Relaxed structures from a DFT study of an adlayer of C2H5 on Al-terminated RuAl(100)

They can include metastable forms and reference structures, such as a clean host or a free molecule. Learned potentials proposed many of the starting structures, and made any amorphous part.

A slab (Al48C20H50Ru36), relaxed in rev-vdW-DF2 with the first 48 atoms held:
154
Lattice="10.7907 0 0 -4.1503 9.9606 0 0 0 27.5" pbc="T T F"
Al 0 0 6
Al 4.15 0.83 6
Al 8.3 1.66 6
Al 1.66 2.49 6
Al 5.81 3.32 6
Al -0.83 4.15 6
Al 3.32 4.98 6
Al 7.471 5.81 6
Al 0.83 6.64 6
Al 4.98 7.471 6
Al -1.66 8.3 6
Al 2.49 9.131 6
Ru 2.075 0.415 7.496
Ru 6.225 1.245 7.496
Ru -0.415 2.075 7.496
Ru 3.735 2.905 7.496
Ru 7.886 3.735 7.496
Ru 1.245 4.565 7.496
Ru 5.395 5.395 7.496
Ru -1.245 6.225 7.496
Ru 2.905 7.056 7.496
Ru 7.055 7.886 7.496
Ru 0.415 8.716 7.496
Ru 4.565 9.546 7.496
Al 0 0 8.993
Al 4.15 0.83 8.993
Al 8.3 1.66 8.993
Al 1.66 2.49 8.993
Al 5.81 3.32 8.993
Al -0.83 4.15 8.993
Al 3.32 4.98 8.993
Al 7.471 5.81 8.993
Al 0.83 6.64 8.993
Al 4.98 7.471 8.993
Al -1.66 8.3 8.993
Al 2.49 9.131 8.993
Ru 2.075 0.415 10.489
Ru 6.225 1.245 10.489
Ru -0.415 2.075 10.489
Ru 3.735 2.905 10.489
Ru 7.886 3.735 10.489
Ru 1.245 4.565 10.489
Ru 5.395 5.395 10.489
Ru -1.245 6.225 10.489
Ru 2.905 7.056 10.489
Ru 7.055 7.886 10.489
Ru 0.415 8.716 10.489
Ru 4.565 9.546 10.489
Al -1.632 8.322 11.947
Al -0.006 0.046 11.995
Al 4.162 0.862 12.011
Al 8.3 1.698 12.029
Al 1.667 2.492 12.003
Al 5.813 3.266 12.024
Al -0.843 4.128 12.001
Al 3.303 4.95 11.999
Al 7.441 5.784 11.969
Al 0.813 6.61 11.983
Al 4.975 7.469 11.953
Al 2.523 9.156 11.973
Ru -1.304 6.202 13.439
Ru 2.89 7.058 13.439
Ru 7.066 7.902 13.405
Ru 0.484 8.736 13.448
Ru 2.07 0.437 13.501
Ru 1.235 4.53 13.534
Ru 5.375 5.32 13.483
Ru 4.582 9.603 13.511
Ru 6.252 1.198 13.589
Ru -0.405 2.118 13.57
Ru 3.73 2.897 13.59
Ru 7.856 3.771 13.578
Al 4.982 7.464 14.689
Al -1.622 8.285 14.701
Al 0.811 6.638 14.872
Al 3.314 5.053 15.037
Al 7.364 5.872 15.002
Al -4.137 9.951 15.028
Al 4.114 0.712 15.059
Al 8.356 1.767 15.114
Al 1.683 2.46 15.119
Al 5.779 3.187 15.147
Al -0.83 4.298 15.097
Al 2.572 9.078 15.073
H -1.668 6.929 16.541
H 5.496 6.064 16.633
H 6.327 7.602 16.564
H -0.993 8.643 16.594
H 3.177 7.326 16.736
H -3.026 8.571 16.735
H 4.355 8.63 16.709
C 6.492 6.527 16.764
C 0.502 7.123 16.773
H 1.541 0.282 16.922
H 0.102 1.962 16.933
H 0.657 3.59 16.95
C 3.277 8.416 16.884
C -3.474 9.56 16.901
C 1.028 2.558 17.018
C -1.37 4.559 17.036
H 1.97 4.79 17.008
C 3.065 4.858 17.018
H 8.487 5.141 16.951
C -0.906 7.597 16.978
H 1.161 7.966 16.988
H 8.852 0.41 17.057
C 4.249 0.81 17.066
H 5.328 1.039 17.071
H 7.229 1.022 17.096
C 8.283 1.349 17.087
H 3.78 1.808 17.136
C 5.964 3.54 17.126
H 9.048 3.526 17.06
H 3.39 3.803 17.053
H 7.036 3.792 17.13
H 5.46 4.509 17.112
H 0.771 6.319 17.462
H -1.216 7.737 18.022
C 6.899 6.389 18.237
C 3.46 5.544 18.33
H 4.324 6.212 18.259
H 5.787 8.873 18.315
C 6.667 9.527 18.281
C 3.955 0.083 18.379
C 8.586 1.976 18.447
C 1.596 2.381 18.425
C -0.778 4.872 18.419
C 2.976 8.731 18.358
C 5.612 2.956 18.495
H 0.284 4.616 18.527
H 7.097 5.345 18.505
H 7.801 6.967 18.463
H 0.412 9.143 18.502
H -1.245 9.751 18.492
H 2.705 9.778 18.533
H 10.499 0.557 18.609
H 1.91 1.358 18.635
H 9.642 2.242 18.556
H 4.53 2.881 18.649
H 2.456 3.034 18.617
H 6.032 1.963 18.689
H 8.011 2.882 18.653
H -0.88 5.928 18.69
H 2.628 6.149 18.714
H 2.151 8.117 18.738
H 6.114 6.753 18.918
H 3.843 8.512 19.002
H -3.421 9.154 19.048
H 3.691 4.807 19.116
H 4.19 0.74 19.233
H 0.842 2.635 19.192
H -1.312 4.313 19.205
H 8.352 1.259 19.256
H 5.993 3.62 19.294

A slab (Al48C20H50Ru36), relaxed in rev-vdW-DF2 with the first 48 atoms held:
154
Lattice="10.7907 0 0 -4.1503 9.9606 0 0 0 27.5" pbc="T T F"
Al 0 0 6
Al 4.15 0.83 6
Al 8.3 1.66 6
Al 1.66 2.49 6
Al 5.81 3.32 6
Al -0.83 4.15 6
Al 3.32 4.98 6
Al 7.471 5.81 6
Al 0.83 6.64 6
Al 4.98 7.471 6
Al -1.66 8.3 6
Al 2.49 9.131 6
Ru 2.075 0.415 7.496
Ru 6.225 1.245 7.496
Ru -0.415 2.075 7.496
Ru 3.735 2.905 7.496
Ru 7.886 3.735 7.496
Ru 1.245 4.565 7.496
Ru 5.395 5.395 7.496
Ru -1.245 6.225 7.496
Ru 2.905 7.056 7.496
Ru 7.055 7.886 7.496
Ru 0.415 8.716 7.496
Ru 4.565 9.546 7.496
Al 0 0 8.993
Al 4.15 0.83 8.993
Al 8.3 1.66 8.993
Al 1.66 2.49 8.993
Al 5.81 3.32 8.993
Al -0.83 4.15 8.993
Al 3.32 4.98 8.993
Al 7.471 5.81 8.993
Al 0.83 6.64 8.993
Al 4.98 7.471 8.993
Al -1.66 8.3 8.993
Al 2.49 9.131 8.993
Ru 2.075 0.415 10.489
Ru 6.225 1.245 10.489
Ru -0.415 2.075 10.489
Ru 3.735 2.905 10.489
Ru 7.886 3.735 10.489
Ru 1.245 4.565 10.489
Ru 5.395 5.395 10.489
Ru -1.245 6.225 10.489
Ru 2.905 7.056 10.489
Ru 7.055 7.886 10.489
Ru 0.415 8.716 10.489
Ru 4.565 9.546 10.489
Al 4.17 0.872 12.012
Al 8.271 1.626 12.012
Al 1.671 2.5 11.971
Al 5.788 3.297 12.026
Al -0.848 4.128 11.95
Al 3.353 4.994 11.996
Al 7.448 5.776 11.989
Al 0.856 6.679 11.985
Al 4.978 7.463 11.995
Al -1.652 8.322 11.958
Al 2.505 9.157 12.01
Al 6.624 9.928 11.985
Ru -0.421 2.015 13.45
Ru 1.275 4.581 13.425
Ru -1.243 6.224 13.417
Ru 2.068 0.468 13.463
Ru 7.846 3.68 13.519
Ru 5.394 5.377 13.55
Ru 2.945 7.089 13.52
Ru 7.042 7.851 13.467
Ru 0.441 8.779 13.501
Ru 6.223 1.238 13.611
Ru 3.698 2.938 13.578
Ru 4.569 9.519 13.583
Al -0.821 4.14 14.682
Al -1.653 8.303 14.718
Al 0.818 6.654 14.877
Al 1.558 2.538 15.007
Al 7.55 5.763 14.972
Al -4.103 9.932 15.002
Al 4.088 0.84 15.092
Al 8.334 1.682 15.107
Al 5.753 3.361 15.137
Al 3.263 5.087 15.078
Al 5.066 7.389 15.111
Al 2.494 9.053 15.137
H -0.29 3.429 16.508
H -2.245 9.367 16.503
H 1.236 4.31 16.605
H 7.187 8.24 16.598
C 0.802 3.311 16.751
C 0.593 6.739 16.836
H -1.48 7.325 16.82
C -3.323 9.293 16.76
H 8.969 0.239 16.866
H 2.351 1.244 16.873
H 10.082 1.545 16.897
H 3.714 2.314 16.912
H 6.894 0.486 17.009
C 3.448 1.249 16.989
C 9.008 1.332 16.993
H 5.893 1.885 17.027
H 7.188 3.017 17.034
C 7.596 5.713 16.958
H -0.336 8.689 16.968
H 1.153 9.807 16.979
C 6.09 2.964 17.081
H 3.36 3.811 17.105
C 3.44 4.907 17.076
H 4.529 5.078 17.098
H 3.752 7.412 17.089
C 4.834 7.621 17.099
H 4.863 8.719 17.126
C 2.203 9.493 17.074
H 6.578 5.352 17.151
H 0.415 5.734 17.224
H 1.549 7.069 17.242
H 8.83 3.947 17.322
H 7.59 6.74 17.33
C -0.522 7.649 17.265
C 8.581 4.911 17.785
H -1.266 5.443 17.944
C 0.833 3.017 18.247
C -3.413 9.578 18.253
C 3.765 0.841 18.431
C 8.585 1.603 18.44
C 2.866 5.406 18.402
C 5.385 7.153 18.447
H -0.712 7.655 18.355
H 1.219 0.558 18.52
H 0.288 2.11 18.51
C 5.679 3.409 18.484
H 1.798 5.219 18.516
C 2.39 8.996 18.507
H 7.516 1.442 18.602
H 1.864 2.917 18.608
H 5.25 6.084 18.618
H 3.015 6.474 18.566
H 6.444 7.366 18.592
H 6.341 9.614 18.601
H 4.817 1.007 18.674
H 4.604 3.321 18.667
H 5.966 4.442 18.71
H 3.431 8.759 18.74
H -0.615 9.756 18.657
H 8.812 2.62 18.772
H 0.367 3.837 18.821
H 8.178 4.684 18.788
H 1.777 8.118 18.751
H -2.901 8.791 18.835
H 9.108 0.924 19.135
H 3.184 1.451 19.145
H 6.177 2.786 19.247
H 3.366 4.893 19.244
H 2.092 9.775 19.229
H 4.858 7.661 19.275

A slab (Al48C20H50Ru36), relaxed in rev-vdW-DF2 with the first 48 atoms held:
154
Lattice="10.7907 0 0 -4.1503 9.9606 0 0 0 27.5" pbc="T T F"
Al 0 0 6
Al 4.15 0.83 6
Al 8.3 1.66 6
Al 1.66 2.49 6
Al 5.81 3.32 6
Al -0.83 4.15 6
Al 3.32 4.98 6
Al 7.471 5.81 6
Al 0.83 6.64 6
Al 4.98 7.471 6
Al -1.66 8.3 6
Al 2.49 9.131 6
Ru 2.075 0.415 7.496
Ru 6.225 1.245 7.496
Ru -0.415 2.075 7.496
Ru 3.735 2.905 7.496
Ru 7.886 3.735 7.496
Ru 1.245 4.565 7.496
Ru 5.395 5.395 7.496
Ru -1.245 6.225 7.496
Ru 2.905 7.056 7.496
Ru 7.055 7.886 7.496
Ru 0.415 8.716 7.496
Ru 4.565 9.546 7.496
Al 0 0 8.993
Al 4.15 0.83 8.993
Al 8.3 1.66 8.993
Al 1.66 2.49 8.993
Al 5.81 3.32 8.993
Al -0.83 4.15 8.993
Al 3.32 4.98 8.993
Al 7.471 5.81 8.993
Al 0.83 6.64 8.993
Al 4.98 7.471 8.993
Al -1.66 8.3 8.993
Al 2.49 9.131 8.993
Ru 2.075 0.415 10.489
Ru 6.225 1.245 10.489
Ru -0.415 2.075 10.489
Ru 3.735 2.905 10.489
Ru 7.886 3.735 10.489
Ru 1.245 4.565 10.489
Ru 5.395 5.395 10.489
Ru -1.245 6.225 10.489
Ru 2.905 7.056 10.489
Ru 7.055 7.886 10.489
Ru 0.415 8.716 10.489
Ru 4.565 9.546 10.489
Al -1.657 8.302 11.95
Al 0.019 0.041 11.992
Al 4.164 0.863 11.995
Al 8.309 1.687 12.019
Al 1.666 2.485 11.999
Al 5.811 3.325 12.006
Al -0.854 4.118 12.005
Al 3.31 4.94 12.002
Al 7.445 5.776 11.998
Al 0.814 6.608 11.979
Al 4.98 7.469 11.953
Al 2.516 9.169 11.992
Ru 2.902 7.035 13.427
Ru 7.054 7.898 13.429
Ru 0.431 8.729 13.425
Ru 2.103 0.449 13.5
Ru 6.223 1.301 13.545
Ru 1.222 4.503 13.511
Ru 5.363 5.368 13.522
Ru -1.285 6.173 13.473
Ru 4.619 9.593 13.49
Ru -0.396 2.09 13.59
Ru 3.746 2.899 13.583
Ru 7.864 3.726 13.591
Al 4.953 7.492 14.732
Al -1.629 8.284 14.713
Al 0.831 6.64 14.834
Al 2.495 9.124 14.868
Al 7.442 5.868 15.021
Al -4.069 9.946 15.046
Al 4.166 0.713 15.092
Al 8.286 1.627 15.123
Al 1.741 2.473 15.125
Al 5.731 3.353 15.147
Al -0.82 4.166 15.132
Al 3.205 5.038 15.09
H 6.551 7.571 16.605
H 5.771 6.012 16.711
H 4.809 8.492 16.739
H -2.731 8.647 16.727
C 6.747 6.511 16.831
C 0.606 6.592 16.781
H -1.51 7.027 16.775
C 2.699 8.975 16.827
H 9.131 0.233 16.938
H 1.745 0.386 16.853
H 3.732 7.079 16.906
H -0.459 8.471 16.903
C -3.235 9.621 16.886
H 6.87 2.528 17.041
H 8.587 3.567 16.994
H 6.961 4.24 17.005
H -1.978 5.268 16.968
H 0.462 5.544 17.039
C 4.393 0.922 17.086
H 5.447 1.224 17.054
C 8.8 1.271 17.055
H 9.745 1.827 17.062
H 3.855 1.881 17.143
H 0.373 2.323 17.073
C 1.388 2.743 17.084
C 6.234 3.425 17.087
H 1.209 3.829 17.055
H 3.562 3.826 17.112
C -1.419 4.324 17.056
C 3.453 4.921 17.099
H 4.499 5.244 17.145
H 6.948 0.022 17.215
C -0.572 7.417 17.213
C 3.875 8.124 17.213
H 1.772 8.582 17.239
H 1.52 6.902 17.277
C 7.129 6.411 18.309
H -0.747 7.436 18.304
H 4.115 8.108 18.293
C -3.811 9.605 18.302
C 4.194 0.194 18.42
C 1.973 2.392 18.448
C 2.829 5.332 18.438
H 6.131 8.922 18.412
C 8.211 1.416 18.468
C 5.666 3.501 18.502
C -0.892 4.265 18.492
H -0.948 9.705 18.539
H 0 0.64 18.603
H 7.161 1.107 18.571
H 2.063 1.319 18.602
H 2.96 2.825 18.631
H 1.806 4.975 18.573
H 7.397 5.391 18.599
H 2.814 6.415 18.606
H -2.815 7.058 18.564
H 0.781 9.357 18.578
H 4.853 2.791 18.688
H -0.483 3.283 18.748
H -0.121 5.015 18.718
H 8.263 2.45 18.821
H 5.298 4.499 18.755
H 6.286 6.715 18.954
H -3.053 9.29 19.041
H 8.783 0.806 19.188
H 6.451 3.273 19.242
H -1.712 4.456 19.206
H 4.325 0.899 19.259
H 1.327 2.771 19.259
H 3.416 4.905 19.269

A slab (Al48C22H55Ru36), relaxed in rev-vdW-DF2 with the first 48 atoms held:
161
Lattice="10.7907 0 0 -4.1503 9.9606 0 0 0 27.5" pbc="T T F"
Al 0 0 6
Al 4.15 0.83 6
Al 8.3 1.66 6
Al 1.66 2.49 6
Al 5.81 3.32 6
Al -0.83 4.15 6
Al 3.32 4.98 6
Al 7.471 5.81 6
Al 0.83 6.64 6
Al 4.98 7.471 6
Al -1.66 8.3 6
Al 2.49 9.131 6
Ru 2.075 0.415 7.496
Ru 6.225 1.245 7.496
Ru -0.415 2.075 7.496
Ru 3.735 2.905 7.496
Ru 7.886 3.735 7.496
Ru 1.245 4.565 7.496
Ru 5.395 5.395 7.496
Ru -1.245 6.225 7.496
Ru 2.905 7.056 7.496
Ru 7.055 7.886 7.496
Ru 0.415 8.716 7.496
Ru 4.565 9.546 7.496
Al 0 0 8.993
Al 4.15 0.83 8.993
Al 8.3 1.66 8.993
Al 1.66 2.49 8.993
Al 5.81 3.32 8.993
Al -0.83 4.15 8.993
Al 3.32 4.98 8.993
Al 7.471 5.81 8.993
Al 0.83 6.64 8.993
Al 4.98 7.471 8.993
Al -1.66 8.3 8.993
Al 2.49 9.131 8.993
Ru 2.075 0.415 10.489
Ru 6.225 1.245 10.489
Ru -0.415 2.075 10.489
Ru 3.735 2.905 10.489
Ru 7.886 3.735 10.489
Ru 1.245 4.565 10.489
Ru 5.395 5.395 10.489
Ru -1.245 6.225 10.489
Ru 2.905 7.056 10.489
Ru 7.055 7.886 10.489
Ru 0.415 8.716 10.489
Ru 4.565 9.546 10.489
Al 10.784 0 11.99
Al 4.146 0.856 11.989
Al 8.296 1.661 12.033
Al 1.663 2.486 11.985
Al 5.81 3.321 12.011
Al -0.854 4.101 11.989
Al 3.326 4.976 12.002
Al 7.447 5.799 11.989
Al 0.838 6.636 11.973
Al 4.988 7.473 11.986
Al -1.662 8.304 11.963
Al 2.528 9.173 11.989
Ru -1.257 6.171 13.432
Ru 0.466 8.751 13.433
Ru 2.055 0.439 13.488
Ru -0.397 2.046 13.544
Ru 3.735 2.907 13.527
Ru 7.862 3.74 13.547
Ru 1.22 4.536 13.46
Ru 5.392 5.401 13.526
Ru 2.925 7.089 13.461
Ru 7.034 7.885 13.491
Ru 4.598 9.546 13.543
Ru 6.2 1.266 13.551
Al -1.614 8.278 14.702
Al 0.845 6.637 14.843
Al 4.087 0.775 15.034
Al -0.781 4.112 15.035
Al 3.218 5.039 14.979
Al 7.508 5.832 15.028
Al 2.551 9.109 15.03
Al 8.267 1.685 15.07
Al 1.719 2.508 15.071
Al 5.711 3.376 15.105
Al 4.988 7.421 15.064
Al -4.125 9.93 15.085
H -1.666 7.181 16.489
H -0.681 8.735 16.543
H 6.445 0.639 16.841
H -1.625 5.351 16.837
C 0.467 6.892 16.762
H 6.855 7.374 16.795
H 1.108 9.36 16.818
H 1.585 0.47 16.866
H 8.563 3.748 16.858
H 1.139 3.937 16.892
C 3.435 4.914 16.949
H 3.444 7.434 16.878
C -0.787 7.699 16.938
H -2.966 8.756 16.932
C 2.183 9.513 16.948
H 8.822 0.307 16.967
C 3.915 1.045 17.024
C 8.716 1.398 17.009
H 9.755 1.747 16.959
H 3.173 1.843 16.971
H 0.33 2.423 17.008
H 6.628 2.37 17.007
C 1.332 2.863 17.018
H 3.567 3.824 17
H 6.997 4.035 17.032
C -1.295 4.318 16.954
H 4.466 5.291 16.963
H 6.192 5.814 16.965
C 7.158 6.335 16.956
C 4.512 7.662 17.011
H 4.537 8.756 16.996
C -3.427 9.753 16.967
H 4.863 1.582 17.095
C 6.141 3.351 17.062
H 0.354 5.915 17.226
H 1.309 7.384 17.24
H -1.107 7.868 17.973
C 2.727 5.388 18.201
C 3.717 0.294 18.344
H 1.712 5.011 18.287
H 2.661 6.471 18.267
C 8.181 1.76 18.39
C 1.896 2.63 18.421
C -0.808 4.143 18.386
H -1.959 6.182 18.425
C 7.745 6.226 18.37
C 4.942 7.234 18.408
C 2.509 9.165 18.393
C -4.025 9.934 18.362
H 2.931 2.95 18.547
C 5.54 3.475 18.46
H 5.126 6.168 18.532
H 0.208 9.382 18.465
H 5.77 9.507 18.465
H -1.458 9.901 18.477
H 0.028 1.027 18.633
H 7.17 1.401 18.575
H 8.152 2.833 18.56
H -0.5 3.124 18.614
H 3.564 9.28 18.645
H 1.85 1.586 18.712
H 4.739 2.754 18.651
H 5.135 4.465 18.675
H 0.022 4.811 18.651
H 5.85 7.737 18.721
H 2.211 8.145 18.669
H 7.365 5.335 18.888
H 7.46 7.089 18.987
H -1.605 4.375 19.105
H 3.256 5.051 19.109
H -3.39 9.466 19.137
H 1.966 9.829 19.084
H 3.94 0.954 19.2
H 8.815 1.327 19.184
H 1.321 3.181 19.176
H 6.309 3.287 19.228
H 4.18 7.495 19.155

A slab (Al48C22H55Ru36), relaxed in rev-vdW-DF2 with the first 48 atoms held:
161
Lattice="10.7907 0 0 -4.1503 9.9606 0 0 0 27.5" pbc="T T F"
Al 0 0 6
Al 4.15 0.83 6
Al 8.3 1.66 6
Al 1.66 2.49 6
Al 5.81 3.32 6
Al -0.83 4.15 6
Al 3.32 4.98 6
Al 7.471 5.81 6
Al 0.83 6.64 6
Al 4.98 7.471 6
Al -1.66 8.3 6
Al 2.49 9.131 6
Ru 2.075 0.415 7.496
Ru 6.225 1.245 7.496
Ru -0.415 2.075 7.496
Ru 3.735 2.905 7.496
Ru 7.886 3.735 7.496
Ru 1.245 4.565 7.496
Ru 5.395 5.395 7.496
Ru -1.245 6.225 7.496
Ru 2.905 7.056 7.496
Ru 7.055 7.886 7.496
Ru 0.415 8.716 7.496
Ru 4.565 9.546 7.496
Al 0 0 8.993
Al 4.15 0.83 8.993
Al 8.3 1.66 8.993
Al 1.66 2.49 8.993
Al 5.81 3.32 8.993
Al -0.83 4.15 8.993
Al 3.32 4.98 8.993
Al 7.471 5.81 8.993
Al 0.83 6.64 8.993
Al 4.98 7.471 8.993
Al -1.66 8.3 8.993
Al 2.49 9.131 8.993
Ru 2.075 0.415 10.489
Ru 6.225 1.245 10.489
Ru -0.415 2.075 10.489
Ru 3.735 2.905 10.489
Ru 7.886 3.735 10.489
Ru 1.245 4.565 10.489
Ru 5.395 5.395 10.489
Ru -1.245 6.225 10.489
Ru 2.905 7.056 10.489
Ru 7.055 7.886 10.489
Ru 0.415 8.716 10.489
Ru 4.565 9.546 10.489
Al 10.781 0.021 11.953
Al 4.214 0.852 11.985
Al 8.302 1.645 12.01
Al 1.648 2.521 11.987
Al 5.803 3.274 12.004
Al -0.844 4.184 12.006
Al 3.307 4.952 11.994
Al 7.472 5.758 11.967
Al 0.8 6.634 11.999
Al 4.956 7.48 11.956
Al -1.622 8.315 11.958
Al 2.518 9.137 12.021
Ru 7.11 7.842 13.378
Ru 2.178 0.466 13.451
Ru -0.433 2.152 13.487
Ru 1.231 4.58 13.549
Ru 5.394 5.321 13.463
Ru -1.301 6.26 13.512
Ru 2.852 7.002 13.482
Ru 0.413 8.735 13.502
Ru 6.265 1.247 13.574
Ru 3.701 2.887 13.551
Ru 7.856 3.731 13.553
Ru 4.596 9.551 13.629
Al 0.132 0.03 14.611
Al 4.994 7.374 14.639
Al 7.418 5.817 15.041
Al 0.709 6.698 15.04
Al -1.685 8.393 14.977
Al 2.468 9.006 14.998
Al 4.251 0.802 15.095
Al 8.331 1.708 15.083
Al 1.606 2.433 15.052
Al 5.701 3.314 15.096
Al -0.847 4.216 15.065
Al 3.275 4.957 15.076
C 5.146 9.186 15.921
H 4.999 8.16 16.368
H -3.448 9.11 16.448
H 4.323 9.708 16.399
H -0.035 0.782 16.552
H 7.077 7.487 16.745
C 6.405 9.66 16.664
H -1.107 5.825 16.846
H 5.762 6.353 16.808
H 0.577 3.545 16.912
H 7.053 3.772 16.933
H 8.426 4.673 16.931
H 3.867 6.391 16.942
C 6.854 6.427 16.89
H 2.083 6.787 16.914
H 2.859 0.875 16.993
C 3.928 1.13 17.046
H 6.483 2.129 16.979
H 9.892 2.113 17.001
H 3.935 2.231 17.035
C 1.398 2.823 17.005
H 2.295 3.464 16.992
C -1.273 4.751 16.973
H 4.798 4.916 16.977
C 3.772 5.288 17.006
H 1.08 5.398 16.973
C 1.034 6.497 16.994
H -1.524 7.266 17.044
C -1.552 8.358 16.984
H -0.491 8.643 16.984
C 2.449 9.118 16.999
H 6.698 0.252 17.086
C 8.813 1.912 17.053
H 8.421 2.917 17.115
C 6.139 3.174 17.052
H 1.37 8.966 17.115
H 6.262 9.538 17.74
C 3.148 8.479 18.208
H 4.246 8.495 18.165
C 7.224 6.098 18.337
C -2.157 8.842 18.3
C 4.455 0.665 18.399
C 8.508 1.301 18.422
C 1.316 2.216 18.404
C -0.851 4.373 18.391
C 3.211 4.947 18.387
C 0.545 6.939 18.371
H 2.872 7.438 18.367
H -2.25 9.925 18.359
H 0.467 1.533 18.548
C 5.722 3.39 18.506
H 7.294 5.032 18.541
H 2.149 5.153 18.489
H -3.146 8.424 18.502
H 8.99 0.338 18.614
H 5.516 0.877 18.554
H 7.437 1.157 18.595
H -0.972 3.315 18.601
H 3.342 3.892 18.631
H 0.194 4.61 18.598
H -2.599 6.521 18.613
H -0.509 6.739 18.562
H 0.708 8.001 18.552
H 0.168 9.559 18.566
H 2.227 1.685 18.679
H 5.51 4.43 18.744
H 4.848 2.818 18.803
H 6.478 6.515 19.041
H -1.445 4.913 19.144
H 2.872 9.009 19.137
H 3.919 1.157 19.232
H 8.85 1.969 19.232
H 1.2 3.005 19.162
H 6.544 3.079 19.177
H 3.734 5.519 19.176
H 1.097 6.43 19.18
H -1.529 8.531 19.152

A slab (Al48C22H55Ru36), relaxed in rev-vdW-DF2 with the first 48 atoms held:
161
Lattice="10.7907 0 0 -4.1503 9.9606 0 0 0 27.5" pbc="T T F"
Al 0 0 6
Al 4.15 0.83 6
Al 8.3 1.66 6
Al 1.66 2.49 6
Al 5.81 3.32 6
Al -0.83 4.15 6
Al 3.32 4.98 6
Al 7.471 5.81 6
Al 0.83 6.64 6
Al 4.98 7.471 6
Al -1.66 8.3 6
Al 2.49 9.131 6
Ru 2.075 0.415 7.496
Ru 6.225 1.245 7.496
Ru -0.415 2.075 7.496
Ru 3.735 2.905 7.496
Ru 7.886 3.735 7.496
Ru 1.245 4.565 7.496
Ru 5.395 5.395 7.496
Ru -1.245 6.225 7.496
Ru 2.905 7.056 7.496
Ru 7.055 7.886 7.496
Ru 0.415 8.716 7.496
Ru 4.565 9.546 7.496
Al 0 0 8.993
Al 4.15 0.83 8.993
Al 8.3 1.66 8.993
Al 1.66 2.49 8.993
Al 5.81 3.32 8.993
Al -0.83 4.15 8.993
Al 3.32 4.98 8.993
Al 7.471 5.81 8.993
Al 0.83 6.64 8.993
Al 4.98 7.471 8.993
Al -1.66 8.3 8.993
Al 2.49 9.131 8.993
Ru 2.075 0.415 10.489
Ru 6.225 1.245 10.489
Ru -0.415 2.075 10.489
Ru 3.735 2.905 10.489
Ru 7.886 3.735 10.489
Ru 1.245 4.565 10.489
Ru 5.395 5.395 10.489
Ru -1.245 6.225 10.489
Ru 2.905 7.056 10.489
Ru 7.055 7.886 10.489
Ru 0.415 8.716 10.489
Ru 4.565 9.546 10.489
Al 5.804 3.334 11.943
Al 4.124 0.769 11.987
Al 8.306 1.669 11.987
Al 1.632 2.492 11.976
Al -0.823 4.162 12.016
Al 3.313 4.981 11.989
Al 7.521 5.847 11.989
Al 0.833 6.628 12
Al 4.977 7.503 11.973
Al -1.66 8.299 12.036
Al 2.494 9.11 12
Al -4.142 9.944 11.999
Ru 6.191 1.244 13.428
Ru 3.7 2.856 13.423
Ru 5.426 5.47 13.416
Ru 2.042 0.43 13.536
Ru -0.404 2.066 13.495
Ru 7.863 3.78 13.469
Ru 1.262 4.574 13.533
Ru 2.926 7.027 13.528
Ru 0.45 8.656 13.537
Ru 4.577 9.544 13.489
Ru -1.203 6.233 13.578
Ru 7.044 7.877 13.558
Al 5.752 3.353 14.72
Al 8.245 1.691 14.864
Al 4.12 0.763 14.964
Al 1.596 2.534 15.018
Al 3.49 4.868 14.992
Al 2.546 9.221 15.03
Al -0.963 4.079 15.068
Al 7.44 5.781 15.068
Al 0.931 6.593 15.109
Al 4.923 7.484 15.065
Al -1.682 8.333 15.079
Al 6.57 9.93 15.099
H 5.712 4.143 16.531
H 5.813 1.021 16.617
H 4.636 2.311 16.625
C 4.715 4.634 16.711
H 5.069 5.675 16.72
C 4.75 1.23 16.793
C 8.332 1.781 16.817
H 3.07 3.181 16.765
H 1.709 4.962 16.82
H 2.76 6.347 16.809
H 0.312 1.421 16.908
H 2.528 1.548 16.865
C 2.17 2.585 16.924
H 0.389 3.77 16.908
C 1.698 6.06 16.924
H 7.711 7.242 16.851
H -0.252 9.074 16.885
H 1.373 0.062 17.006
C 0.306 0.328 17.037
H 9.372 2.056 16.995
C -0.598 4.226 17.032
H -0.387 5.302 16.975
H -1.973 5.952 16.962
C 7.745 6.153 17.007
H -0.523 7.364 16.95
H 2.819 7.98 16.986
C -1.051 8.335 16.994
H 1.319 8.793 17.027
H 4.795 8.896 16.988
C 2.399 8.979 17.011
H 8.235 0.745 17.133
C 5.054 7.83 17.052
H 6.145 7.855 17.123
H 7.619 3.746 17.244
H 6.369 2.511 17.408
C 7.425 2.718 17.567
C 4.348 4.234 18.143
C 4.415 0.936 18.25
C 1.693 2.836 18.347
H 4.183 3.169 18.26
C 1.249 6.415 18.347
C 4.52 7.281 18.376
C -1.616 8.485 18.407
C 2.794 9.589 18.357
C 10.597 0.069 18.456
H 6.693 0.678 18.477
H 3.369 1.124 18.478
C -1.024 3.938 18.471
H 3.437 4.742 18.468
C 7.305 5.908 18.454
H 0.204 6.152 18.536
H 3.436 7.27 18.467
H 1.334 7.487 18.542
H 0.462 9.863 18.529
H 9.607 0.504 18.635
H 0.759 2.332 18.58
H 1.551 3.898 18.555
H 6.879 4.92 18.644
H 4.849 6.274 18.577
H -2.553 7.959 18.569
H 3.86 9.499 18.563
H 7.575 2.672 18.66
H -1.089 2.868 18.695
H 8.818 4.378 18.745
H 6.408 8.972 18.722
H -1.803 9.528 18.668
H 6.581 6.649 18.785
H 5.01 1.558 18.941
H 5.143 4.49 18.854
H 2.426 2.49 19.093
H 1.849 5.9 19.118
H 8.157 6.021 19.138
H 0.486 0.531 19.191
H -0.281 4.347 19.173
H 4.883 7.89 19.222
H -0.9 8.101 19.155
H 2.292 9.054 19.185
